Relaxed point defects in Cd5Sn3Ge2N10 (Pna21)

Each is one defect in a periodic cell, named by the atoms that it adds and removes. Nearby atoms may have rearranged, and its site needn't be the most stable one. Unless it was free, the lattice is the bulk crystal's, which may come from another functional.

One Ge vacancy (Cd40Ge15N80Sn24, charge -1, atomic moments summing to 2.1 μB), relaxed in r2SCAN:
159
Lattice="0 7.0537 -5.6118 0 7.0537 5.6118 29.4611 0 0" pbc="T T T"
N 12.144 7.818 -3.732
N 0.381 7.862 -3.559
N 6.2 7.864 -3.618
N 18.07 7.694 -3.532
N 23.884 7.703 -3.537
N 0.723 4.511 -3.383
N 6.643 4.508 -3.391
N 12.395 4.545 -3.375
N 3.475 5.931 -3.36
N 9.345 5.963 -3.353
N 27.099 6.028 -3.367
N 18.232 4.636 -3.333
N 24.043 4.597 -3.335
N 21.353 6.039 -3.336
N 15.496 6.074 -3.343
Sn 5.481 6.138 -2.865
Cd 8.275 7.948 -2.913
Cd 5.46 9.764 -2.896
Ge 2.524 4.405 -2.821
Ge 8.423 4.407 -2.829
Sn 14.346 4.446 -2.778
Sn 20.208 4.414 -2.783
Sn 26.022 4.386 -2.791
Sn 29.071 6.144 -2.794
Sn 11.304 6.19 -2.804
Ge 17.281 6.171 -2.781
Ge 23.142 6.156 -2.786
Cd 2.539 7.945 -2.845
Cd 14.215 7.888 -2.801
Cd 20.209 7.905 -2.787
Cd 26.044 7.931 -2.797
Cd 11.31 9.699 -2.819
Cd 17.25 9.686 -2.803
Cd 23.024 9.675 -2.798
Cd 28.949 9.754 -2.807
N 8.569 4.305 -0.966
N 8.566 11.325 -0.976
N 2.522 4.315 -0.948
N 17.354 6.276 -0.908
N 23.241 6.28 -0.919
N 2.578 11.372 -0.945
N 29.046 6.282 -0.754
N 5.561 6.382 -0.793
N 11.431 6.406 -0.752
N 8.403 0.942 -0.695
N 5.318 2.729 -0.677
N 20.301 4.174 -0.728
N 26.114 4.176 -0.735
N 14.364 4.325 -0.737
N 20.301 11.227 -0.728
N 26.118 11.228 -0.736
N 14.354 11.373 -0.732
N 2.323 1.052 -0.596
N 28.681 2.558 -0.556
N 8.108 8.044 -0.599
N 2.348 8.096 -0.592
N 5.408 9.501 -0.598
N 11.255 9.453 -0.553
N 28.693 9.611 -0.553
N 14.006 0.969 -0.541
N 20.146 1.067 -0.525
N 25.95 1.116 -0.535
N 11.294 2.43 -0.543
N 17.092 2.492 -0.548
N 22.832 2.514 -0.531
N 13.999 8.024 -0.544
N 20.147 8.122 -0.525
N 25.953 8.172 -0.536
N 17.091 9.545 -0.55
N 22.833 9.569 -0.531
Cd 3.426 6.174 -0.056
Ge 6.306 7.934 -0.067
Sn 0.38 0.939 0.011
Ge 12.201 0.878 0.004
Sn 18.171 0.85 0.025
Sn 23.979 0.889 0.02
Sn 9.282 2.64 -0.021
Sn 15.125 2.604 0.032
Ge 21.047 2.628 0.022
Sn 3.408 2.698 -0.017
Ge 26.902 2.652 0.014
Cd 0.484 4.378 -0.003
Cd 12.221 4.425 -0.008
Cd 18.148 4.397 0.018
Cd 23.981 4.381 0.015
Cd 6.491 4.458 -0.031
Cd 21.169 6.145 0.009
Cd 9.26 6.205 -0.028
Cd 15.252 6.218 0.014
Cd 26.939 6.17 -0.011
Ge 12.199 7.927 0.008
Sn 18.173 7.905 0.025
Sn 23.982 7.944 0.02
Sn 0.398 7.992 0.007
Sn 3.445 9.747 -0.035
Sn 9.258 9.656 -0.032
Sn 15.125 9.655 0.033
Ge 21.048 9.682 0.022
Ge 26.91 9.705 0.013
Cd 0.514 11.431 -0.021
Cd 18.148 11.45 0.018
Cd 23.984 11.434 0.015
Cd 6.485 11.456 -0.044
Cd 12.205 11.458 -0.017
Cd 9.255 13.194 0.015
Cd 21.168 13.198 0.01
Cd 26.94 13.22 -0.007
Cd 3.412 13.282 -0.005
Cd 15.248 13.268 0.013
N 6.192 7.812 1.806
N 20.944 2.75 1.889
N 26.837 2.756 1.888
N 12.142 7.821 1.882
N 20.945 9.804 1.889
N 26.836 9.809 1.887
N 3.279 2.894 2.04
N 9.194 2.878 2.029
N 0.38 7.864 2.05
N 3.298 9.94 2.019
N 9.181 9.924 2.017
N 15.134 2.734 2.074
N 18.071 7.693 2.08
N 23.883 7.703 2.074
N 15.139 9.782 2.074
N 0.721 4.517 2.248
N 6.655 4.544 2.211
N 12.391 4.557 2.246
N 3.474 5.942 2.203
N 9.336 5.977 2.228
N 27.095 6.03 2.242
N 18.232 4.635 2.279
N 24.043 4.597 2.277
N 21.353 6.039 2.276
N 15.495 6.075 2.27
Cd 8.236 7.956 2.744
Ge 2.528 4.425 2.792
Ge 8.429 4.417 2.774
Sn 20.207 4.414 2.829
Sn 26.022 4.386 2.821
Sn 14.341 4.451 2.839
Sn 5.472 6.15 2.776
Sn 11.288 6.199 2.812
Ge 17.281 6.172 2.831
Ge 23.141 6.155 2.826
Sn 29.064 6.151 2.819
Cd 2.535 7.944 2.763
Cd 14.212 7.888 2.815
Cd 20.21 7.905 2.826
Cd 26.041 7.932 2.815
Cd 5.475 9.687 2.761
Cd 11.297 9.696 2.803
Cd 17.253 9.684 2.811
Cd 23.024 9.676 2.814
Cd 28.949 9.757 2.8
N 17.352 6.275 4.704
N 23.24 6.278 4.693
N 5.442 6.165 4.812
N 29.047 6.276 4.859
N 11.443 6.4 4.862

One Sn vacancy (Cd40Ge16N80Sn23, charge -4), relaxed in r2SCAN:
159
Lattice="0 7.0537 -5.6118 0 7.0537 5.6118 29.4611 0 0" pbc="T T T"
N 6.223 7.839 -3.707
N 12.116 7.841 -3.695
N 18.035 7.709 -3.551
N 0.404 7.832 -3.569
N 0.777 4.492 -3.355
N 24.037 4.524 -3.411
N 18.203 4.654 -3.377
N 21.364 6.025 -3.407
N 27.13 5.967 -3.424
N 6.627 4.548 -3.323
N 12.377 4.564 -3.341
N 3.508 5.95 -3.334
N 9.321 5.994 -3.312
N 15.466 6.087 -3.34
N 23.887 7.691 -3.241
Cd 26.007 7.915 -3.032
Cd 23.012 9.631 -3.012
Sn 26.002 4.343 -2.854
Sn 20.227 4.413 -2.862
Cd 20.27 7.896 -2.859
Ge 2.545 4.412 -2.786
Ge 8.41 4.439 -2.766
Sn 14.351 4.456 -2.76
Ge 23.168 6.1 -2.799
Sn 29.049 6.115 -2.81
Sn 5.468 6.174 -2.772
Sn 11.299 6.208 -2.766
Ge 17.282 6.182 -2.798
Cd 14.232 7.896 -2.776
Cd 2.485 7.956 -2.815
Cd 8.291 7.973 -2.782
Cd 5.459 9.739 -2.778
Cd 11.314 9.719 -2.77
Cd 17.294 9.704 -2.813
Cd 28.934 9.743 -2.827
N 2.674 4.328 -0.917
N 8.511 4.315 -0.899
N 23.228 6.098 -0.911
N 17.295 6.311 -0.924
N 2.631 11.364 -0.904
N 8.511 11.369 -0.9
N 20.154 4.194 -0.812
N 26.206 4.177 -0.803
N 29.095 6.262 -0.769
N 26.167 11.2 -0.81
N 20.317 11.269 -0.757
N 26.262 1.099 -0.659
N 22.71 2.534 -0.673
N 14.321 4.325 -0.718
N 5.583 6.419 -0.718
N 11.394 6.425 -0.711
N 25.996 8.145 -0.658
N 14.324 11.374 -0.719
N 2.361 1.03 -0.554
N 20.096 1.082 -0.586
N 17.051 2.493 -0.563
N 28.846 2.639 -0.561
N 2.356 8.089 -0.558
N 20.137 8.127 -0.601
N 17.084 9.565 -0.557
N 22.823 9.553 -0.638
N 28.725 9.603 -0.571
N 8.105 1.02 -0.516
N 13.957 0.98 -0.524
N 11.224 2.422 -0.507
N 5.412 2.463 -0.509
N 13.967 8.046 -0.522
N 8.11 8.076 -0.516
N 5.415 9.517 -0.514
N 11.227 9.478 -0.508
Sn 23.974 7.883 -0.209
Ge 26.984 2.634 -0.067
Ge 21.019 2.67 -0.081
Cd 24.015 4.143 -0.095
Cd 21.171 6.107 -0.078
Cd 26.903 6.172 -0.056
Ge 21.068 9.697 -0.051
Cd 23.971 11.457 -0.081
Cd 26.811 13.231 -0.063
Cd 21.487 13.417 -0.051
Sn 0.356 0.929 -0.003
Ge 6.312 0.908 0.036
Ge 12.179 0.888 0.042
Sn 18.178 0.857 0.004
Sn 9.248 2.648 0.04
Sn 15.12 2.603 0.043
Sn 3.417 2.676 0.023
Cd 0.547 4.414 0.023
Cd 6.42 4.441 0.02
Cd 12.211 4.429 0.017
Cd 18.124 4.422 0.011
Cd 3.41 6.204 0.027
Cd 9.253 6.213 0.036
Cd 15.253 6.229 0.016
Ge 12.186 7.947 0.042
Sn 18.2 7.92 -0.003
Sn 0.365 7.977 0.014
Ge 6.318 7.965 0.036
Sn 3.423 9.729 0.024
Sn 9.251 9.704 0.04
Sn 15.145 9.664 0.042
Ge 26.892 9.67 -0.045
Cd 0.477 11.411 0.004
Cd 6.422 11.495 0.021
Cd 12.216 11.482 0.017
Cd 18.222 11.486 -0.027
Cd 3.389 13.247 0.021
Cd 9.25 13.266 0.037
Cd 15.255 13.274 0.019
N 20.842 2.765 1.8
N 26.931 2.769 1.821
N 20.89 9.783 1.811
N 26.854 9.77 1.826
N 23.871 7.64 1.865
N 6.226 7.839 1.904
N 12.116 7.842 1.916
N 15.117 2.736 2.086
N 3.34 2.901 2.079
N 9.161 2.894 2.094
N 24.068 4.531 2.122
N 18.036 7.712 2.053
N 0.397 7.839 2.054
N 15.119 9.791 2.085
N 3.351 9.943 2.078
N 9.162 9.948 2.095
N 21.334 6.03 2.155
N 27.09 6.023 2.193
N 0.768 4.528 2.277
N 6.626 4.549 2.288
N 12.377 4.563 2.271
N 18.208 4.657 2.272
N 3.507 5.953 2.286
N 9.321 5.994 2.298
N 15.465 6.088 2.269
Sn 26.007 4.355 2.745
Ge 23.165 6.1 2.707
Ge 2.536 4.422 2.837
Ge 8.409 4.439 2.845
Sn 20.235 4.432 2.806
Sn 29.012 6.138 2.829
Sn 5.469 6.176 2.842
Sn 11.299 6.208 2.844
Ge 17.278 6.189 2.816
Cd 14.232 7.898 2.833
Cd 20.26 7.885 2.784
Cd 25.869 7.923 2.847
Cd 2.478 7.956 2.808
Cd 8.293 7.973 2.829
Cd 23.036 9.525 2.79
Cd 5.464 9.737 2.84
Cd 11.315 9.72 2.842
Cd 17.295 9.709 2.798
Cd 28.881 9.731 2.794
Sn 14.351 4.457 2.851
N 23.337 6.201 4.503
N 17.294 6.297 4.69
N 29.095 6.242 4.865
N 5.575 6.415 4.896
N 11.388 6.42 4.9

One Sn vacancy (Cd40Ge16N80Sn23, charge -2, atomic moments summing to 1.4 μB), loosely relaxed in r2SCAN:
159
Lattice="0 7.0537 -5.6118 0 7.0537 5.6118 29.4611 0 0" pbc="T T T"
N 6.223 7.837 -3.717
N 12.111 7.839 -3.705
N 18.035 7.704 -3.553
N 0.403 7.836 -3.551
N 24.036 4.536 -3.398
N 18.201 4.648 -3.374
N 21.36 6.027 -3.402
N 27.128 5.974 -3.401
N 0.773 4.497 -3.349
N 6.627 4.545 -3.331
N 12.373 4.563 -3.348
N 3.508 5.946 -3.333
N 9.32 5.992 -3.321
N 15.462 6.083 -3.345
N 23.888 7.699 -3.295
Cd 25.997 7.907 -2.982
Cd 23.011 9.63 -2.98
Sn 20.216 4.416 -2.871
Cd 20.253 7.887 -2.851
Sn 26 4.347 -2.846
Ge 2.549 4.409 -2.786
Ge 8.411 4.435 -2.777
Sn 14.347 4.451 -2.768
Ge 23.163 6.124 -2.804
Sn 29.057 6.117 -2.791
Sn 5.474 6.173 -2.78
Sn 11.297 6.208 -2.774
Ge 17.276 6.179 -2.802
Cd 14.229 7.895 -2.784
Cd 2.497 7.952 -2.807
Cd 8.292 7.971 -2.791
Cd 5.464 9.735 -2.784
Cd 11.317 9.717 -2.779
Cd 17.283 9.699 -2.817
Cd 28.936 9.737 -2.8
N 2.66 4.315 -0.914
N 8.514 4.313 -0.909
N 23.215 6.116 -0.913
N 17.305 6.3 -0.928
N 2.624 11.362 -0.905
N 8.513 11.366 -0.909
N 20.195 4.19 -0.813
N 26.191 4.174 -0.787
N 29.086 6.253 -0.75
N 26.151 11.19 -0.784
N 20.318 11.272 -0.753
N 26.353 1.096 -0.698
N 22.675 2.655 -0.738
N 14.324 4.322 -0.726
N 5.582 6.415 -0.727
N 11.392 6.423 -0.72
N 14.322 11.374 -0.728
N 2.366 1.025 -0.551
N 20.105 1.066 -0.577
N 17.063 2.49 -0.564
N 28.824 2.603 -0.56
N 2.359 8.085 -0.552
N 20.13 8.129 -0.596
N 25.994 8.142 -0.628
N 17.079 9.562 -0.562
N 22.823 9.573 -0.62
N 28.725 9.599 -0.551
N 8.11 1.019 -0.524
N 13.961 0.98 -0.531
N 11.227 2.422 -0.516
N 5.417 2.46 -0.517
N 13.967 8.042 -0.529
N 8.11 8.074 -0.524
N 5.414 9.515 -0.521
N 11.227 9.476 -0.517
Sn 23.964 7.896 -0.208
Ge 20.958 2.655 -0.051
Cd 21.164 6.125 -0.055
Cd 23.944 11.504 -0.082
Cd 21.473 13.365 -0.051
Sn 18.169 0.843 0.004
Sn 0.381 0.914 0.019
Ge 6.319 0.905 0.027
Ge 12.181 0.888 0.032
Sn 9.252 2.648 0.029
Sn 15.122 2.603 0.035
Sn 3.431 2.672 0.023
Ge 27.014 2.7 -0.021
Cd 24.024 4.231 -0.044
Cd 0.552 4.402 0.024
Cd 6.429 4.44 0.012
Cd 12.217 4.43 0.009
Cd 18.128 4.419 0.004
Cd 3.416 6.195 0.023
Cd 9.254 6.21 0.027
Cd 15.254 6.225 0.008
Cd 26.906 6.179 -0.035
Ge 12.186 7.944 0.033
Sn 18.187 7.917 -0.004
Sn 0.377 7.97 0.024
Ge 6.319 7.962 0.026
Sn 3.428 9.729 0.023
Sn 9.253 9.702 0.029
Sn 15.136 9.664 0.035
Ge 21.059 9.694 -0.049
Ge 26.896 9.665 -0.024
Cd 0.483 11.415 0.009
Cd 6.428 11.492 0.012
Cd 12.217 11.482 0.01
Cd 18.209 11.477 -0.028
Cd 3.408 13.237 0.019
Cd 26.84 13.176 -0.026
Cd 9.252 13.262 0.028
Cd 15.252 13.271 0.013
N 20.855 2.759 1.815
N 26.913 2.765 1.842
N 20.893 9.782 1.817
N 23.865 7.645 1.867
N 6.224 7.837 1.894
N 12.111 7.839 1.907
N 26.856 9.77 1.851
N 15.114 2.733 2.077
N 3.338 2.894 2.078
N 9.161 2.89 2.083
N 18.035 7.706 2.052
N 0.399 7.835 2.064
N 15.114 9.787 2.077
N 3.347 9.94 2.077
N 9.161 9.944 2.083
N 24.058 4.544 2.164
N 21.336 6.029 2.18
N 27.09 6.015 2.222
N 0.762 4.514 2.278
N 6.626 4.545 2.281
N 12.373 4.563 2.263
N 18.21 4.652 2.266
N 3.506 5.947 2.284
N 9.319 5.991 2.29
N 15.462 6.083 2.261
Ge 23.157 6.123 2.747
Cd 23.035 9.547 2.699
Ge 2.539 4.416 2.834
Ge 8.411 4.435 2.834
Sn 20.223 4.432 2.811
Sn 25.997 4.358 2.78
Sn 14.347 4.451 2.843
Sn 29.027 6.132 2.834
Sn 5.474 6.174 2.832
Sn 11.297 6.207 2.837
Ge 17.272 6.183 2.81
Cd 14.229 7.894 2.826
Cd 20.241 7.884 2.782
Cd 25.874 7.907 2.775
Cd 2.491 7.952 2.807
Cd 8.293 7.97 2.821
Cd 5.469 9.734 2.83
Cd 11.317 9.717 2.833
Cd 17.283 9.702 2.793
Cd 28.903 9.735 2.785
N 23.378 6.314 4.54
N 17.296 6.287 4.684
N 29.071 6.251 4.874
N 5.58 6.412 4.886
N 11.389 6.42 4.892

One Sn vacancy (Cd40Ge16N80Sn23, charge -3, atomic moments summing to 0.7 μB), loosely relaxed in r2SCAN:
159
Lattice="0 7.0537 -5.6118 0 7.0537 5.6118 29.4611 0 0" pbc="T T T"
N 6.226 7.836 -3.714
N 12.114 7.84 -3.702
N 0.407 7.835 -3.565
N 18.038 7.705 -3.546
N 0.776 4.492 -3.355
N 24.04 4.535 -3.401
N 18.201 4.651 -3.369
N 21.361 6.023 -3.395
N 27.135 5.972 -3.423
N 6.627 4.545 -3.329
N 12.374 4.565 -3.343
N 3.508 5.949 -3.336
N 9.319 5.993 -3.318
N 15.464 6.086 -3.34
N 23.882 7.712 -3.153
Cd 26.01 7.915 -3.036
Cd 23.017 9.653 -2.984
Sn 26.014 4.349 -2.854
Sn 20.22 4.412 -2.872
Ge 2.546 4.412 -2.788
Ge 8.409 4.436 -2.774
Sn 14.347 4.453 -2.763
Ge 23.162 6.103 -2.774
Sn 29.057 6.117 -2.806
Sn 5.47 6.172 -2.779
Sn 11.294 6.209 -2.771
Ge 17.277 6.181 -2.796
Cd 14.229 7.897 -2.78
Cd 20.268 7.888 -2.845
Cd 2.489 7.956 -2.813
Cd 8.287 7.972 -2.789
Cd 5.459 9.735 -2.784
Cd 11.312 9.718 -2.775
Cd 17.288 9.701 -2.809
Cd 28.936 9.742 -2.821
N 2.671 4.323 -0.918
N 8.514 4.314 -0.907
N 23.207 6.06 -0.884
N 17.307 6.302 -0.921
N 2.632 11.365 -0.907
N 8.514 11.367 -0.907
N 20.188 4.183 -0.815
N 26.214 4.178 -0.801
N 29.1 6.259 -0.765
N 26.162 11.202 -0.796
N 26.233 1.104 -0.661
N 22.663 2.636 -0.745
N 14.322 4.325 -0.722
N 5.584 6.415 -0.725
N 11.393 6.424 -0.715
N 26.009 8.142 -0.652
N 20.311 11.268 -0.747
N 14.32 11.374 -0.724
N 2.367 1.029 -0.554
N 20.094 1.059 -0.576
N 17.061 2.491 -0.559
N 28.837 2.62 -0.564
N 2.361 8.09 -0.557
N 20.132 8.13 -0.593
N 17.08 9.561 -0.554
N 22.826 9.57 -0.616
N 28.728 9.604 -0.567
N 8.109 1.018 -0.522
N 13.962 0.981 -0.527
N 11.227 2.422 -0.512
N 5.418 2.46 -0.514
N 13.968 8.043 -0.526
N 8.112 8.074 -0.522
N 5.418 9.515 -0.52
N 11.229 9.476 -0.513
Sn 23.979 7.877 -0.259
Ge 26.989 2.642 -0.058
Cd 24.068 4.179 -0.054
Cd 21.164 6.12 -0.054
Cd 23.976 11.496 -0.083
Cd 26.817 13.233 -0.061
Sn 18.163 0.843 0.011
Sn 0.368 0.923 0.002
Ge 6.316 0.904 0.029
Ge 12.181 0.888 0.036
Sn 9.248 2.648 0.031
Sn 15.12 2.606 0.04
Ge 20.949 2.648 -0.048
Sn 3.426 2.676 0.021
Cd 0.543 4.403 0.02
Cd 6.421 4.439 0.014
Cd 12.212 4.43 0.013
Cd 18.131 4.419 0.013
Cd 3.408 6.202 0.023
Cd 9.249 6.21 0.03
Cd 15.254 6.228 0.012
Cd 26.915 6.178 -0.048
Ge 12.186 7.945 0.036
Sn 18.193 7.919 0.003
Sn 0.372 7.977 0.015
Ge 6.319 7.961 0.028
Sn 3.428 9.732 0.022
Sn 9.252 9.702 0.032
Sn 15.136 9.665 0.04
Ge 21.069 9.694 -0.044
Ge 26.897 9.67 -0.039
Cd 0.476 11.415 0.004
Cd 6.422 11.492 0.014
Cd 12.213 11.482 0.014
Cd 18.21 11.479 -0.023
Cd 3.394 13.245 0.019
Cd 9.247 13.263 0.031
Cd 15.248 13.27 0.018
Cd 21.458 13.357 -0.041
N 20.849 2.76 1.817
N 26.928 2.773 1.825
N 23.876 7.634 1.839
N 20.895 9.777 1.822
N 26.857 9.773 1.833
N 6.227 7.837 1.896
N 12.114 7.84 1.911
N 15.118 2.735 2.082
N 3.342 2.9 2.077
N 9.162 2.891 2.086
N 18.035 7.707 2.058
N 0.401 7.838 2.054
N 15.115 9.789 2.082
N 3.352 9.944 2.077
N 9.163 9.945 2.086
N 24.066 4.545 2.154
N 21.335 6.029 2.174
N 27.093 6.022 2.204
N 0.768 4.523 2.274
N 6.627 4.546 2.283
N 12.375 4.564 2.268
N 18.213 4.654 2.274
N 3.508 5.952 2.282
N 9.319 5.992 2.293
N 15.464 6.085 2.265
Ge 23.168 6.123 2.718
Cd 23.065 9.532 2.69
Ge 2.537 4.421 2.833
Ge 8.409 4.435 2.837
Sn 20.232 4.433 2.818
Sn 26.014 4.357 2.762
Sn 14.348 4.454 2.847
Sn 29.022 6.137 2.829
Sn 5.471 6.174 2.834
Sn 11.294 6.208 2.84
Ge 17.273 6.185 2.816
Cd 14.229 7.896 2.829
Cd 20.252 7.88 2.786
Cd 25.879 7.921 2.825
Cd 2.482 7.957 2.807
Cd 8.289 7.972 2.823
Cd 5.464 9.733 2.834
Cd 11.313 9.718 2.837
Cd 17.286 9.704 2.798
Cd 28.888 9.729 2.792
N 23.328 6.275 4.527
N 17.291 6.288 4.69
N 29.088 6.247 4.866
N 5.58 6.411 4.888
N 11.389 6.421 4.896

One Sn vacancy (Cd40Ge16N80Sn23, charge -1, atomic moments summing to 2.1 μB), loosely relaxed in r2SCAN:
159
Lattice="0 7.0537 -5.6118 0 7.0537 5.6118 29.4611 0 0" pbc="T T T"
N 6.22 7.837 -3.725
N 12.112 7.838 -3.716
N 18.038 7.701 -3.561
N 0.398 7.84 -3.55
N 0.768 4.497 -3.352
N 24.041 4.525 -3.384
N 12.371 4.564 -3.358
N 18.201 4.644 -3.378
N 21.349 6.021 -3.387
N 27.122 5.984 -3.378
N 15.464 6.083 -3.355
N 6.626 4.544 -3.339
N 3.506 5.944 -3.338
N 9.317 5.992 -3.331
N 23.89 7.681 -3.328
Cd 22.99 9.673 -2.959
Sn 20.198 4.398 -2.866
Cd 26.053 7.922 -2.931
Sn 26.014 4.347 -2.827
Ge 2.551 4.408 -2.791
Ge 8.413 4.434 -2.787
Sn 14.341 4.452 -2.779
Ge 23.128 6.061 -2.805
Sn 29.069 6.119 -2.786
Sn 5.478 6.172 -2.789
Sn 11.293 6.208 -2.784
Ge 17.269 6.177 -2.809
Cd 2.51 7.95 -2.811
Cd 14.219 7.895 -2.797
Cd 20.219 7.891 -2.844
Cd 8.292 7.971 -2.801
Cd 5.471 9.735 -2.792
Cd 11.313 9.716 -2.789
Cd 17.265 9.699 -2.824
Cd 28.954 9.745 -2.799
N 2.653 4.312 -0.919
N 8.517 4.312 -0.919
N 23.256 6.187 -0.942
N 17.314 6.296 -0.935
N 2.619 11.359 -0.91
N 8.516 11.365 -0.92
N 20.217 4.194 -0.804
N 26.181 4.177 -0.771
N 26.143 11.195 -0.77
N 20.316 11.268 -0.757
N 26.336 1.092 -0.651
N 22.702 2.64 -0.671
N 14.322 4.328 -0.737
N 29.081 6.258 -0.746
N 5.583 6.414 -0.735
N 11.393 6.422 -0.73
N 14.321 11.378 -0.739
N 2.366 1.025 -0.552
N 20.099 1.073 -0.582
N 17.06 2.495 -0.571
N 28.812 2.599 -0.555
N 2.361 8.084 -0.555
N 20.135 8.128 -0.59
N 25.972 8.153 -0.62
N 22.833 9.549 -0.635
N 17.076 9.558 -0.569
N 8.111 1.017 -0.533
N 13.963 0.981 -0.543
N 11.227 2.422 -0.526
N 5.419 2.461 -0.525
N 13.968 8.041 -0.542
N 8.111 8.073 -0.533
N 5.416 9.516 -0.528
N 11.228 9.475 -0.527
N 28.72 9.596 -0.55
Cd 21.167 6.133 -0.063
Sn 23.975 7.916 -0.089
Ge 21.056 9.694 -0.052
Cd 23.963 11.465 -0.059
Cd 21.374 13.337 -0.052
Sn 18.155 0.847 -0.005
Sn 0.389 0.914 0.019
Ge 6.322 0.904 0.019
Ge 12.18 0.887 0.021
Sn 9.252 2.647 0.019
Sn 15.112 2.609 0.024
Ge 20.968 2.648 -0.039
Sn 3.439 2.672 0.019
Ge 27.014 2.704 -0.003
Cd 24.028 4.26 -0.031
Cd 0.561 4.4 0.018
Cd 6.437 4.44 0.004
Cd 12.209 4.429 0
Cd 18.122 4.415 -0.002
Cd 3.428 6.191 0.016
Cd 9.253 6.209 0.017
Cd 15.246 6.228 -0.003
Cd 26.924 6.182 -0.029
Ge 12.184 7.943 0.021
Sn 18.179 7.916 -0.008
Sn 0.388 7.972 0.026
Ge 6.322 7.961 0.018
Sn 3.436 9.729 0.019
Sn 9.253 9.701 0.019
Sn 15.126 9.666 0.023
Ge 26.907 9.673 -0.019
Cd 0.499 11.415 0.003
Cd 6.438 11.492 0.004
Cd 12.21 11.481 0
Cd 18.187 11.471 -0.034
Cd 3.421 13.234 0.013
Cd 26.874 13.165 -0.008
Cd 9.252 13.261 0.018
Cd 15.242 13.273 0.002
N 20.869 2.755 1.83
N 20.926 9.783 1.817
N 26.9 2.774 1.862
N 6.222 7.837 1.885
N 12.111 7.838 1.896
N 26.849 9.771 1.857
N 18.042 7.705 2.048
N 23.875 7.65 1.953
N 15.113 2.735 2.066
N 3.335 2.892 2.074
N 9.16 2.888 2.073
N 0.401 7.841 2.066
N 15.11 9.788 2.065
N 3.345 9.938 2.073
N 9.16 9.942 2.074
N 24.061 4.568 2.189
N 21.35 6.032 2.176
N 27.096 6.025 2.226
N 0.76 4.516 2.274
N 6.626 4.544 2.272
N 12.372 4.564 2.254
N 18.212 4.651 2.26
N 3.506 5.945 2.278
N 9.317 5.991 2.28
N 15.465 6.085 2.25
Ge 2.544 4.415 2.829
Ge 8.412 4.434 2.825
Sn 20.214 4.436 2.805
Sn 26.007 4.377 2.796
Sn 14.343 4.454 2.832
Ge 23.145 6.126 2.791
Sn 29.042 6.136 2.834
Sn 5.479 6.173 2.823
Sn 11.293 6.207 2.827
Ge 17.267 6.183 2.804
Cd 2.508 7.949 2.805
Cd 14.218 7.895 2.813
Cd 20.226 7.884 2.775
Cd 25.92 7.911 2.809
Cd 8.293 7.97 2.811
Cd 23.02 9.552 2.774
Cd 5.477 9.733 2.823
Cd 11.312 9.716 2.823
Cd 17.259 9.697 2.786
Cd 28.921 9.736 2.789
N 23.317 6.265 4.605
N 17.302 6.285 4.677
N 29.064 6.253 4.876
N 5.581 6.411 4.878
N 11.39 6.419 4.882
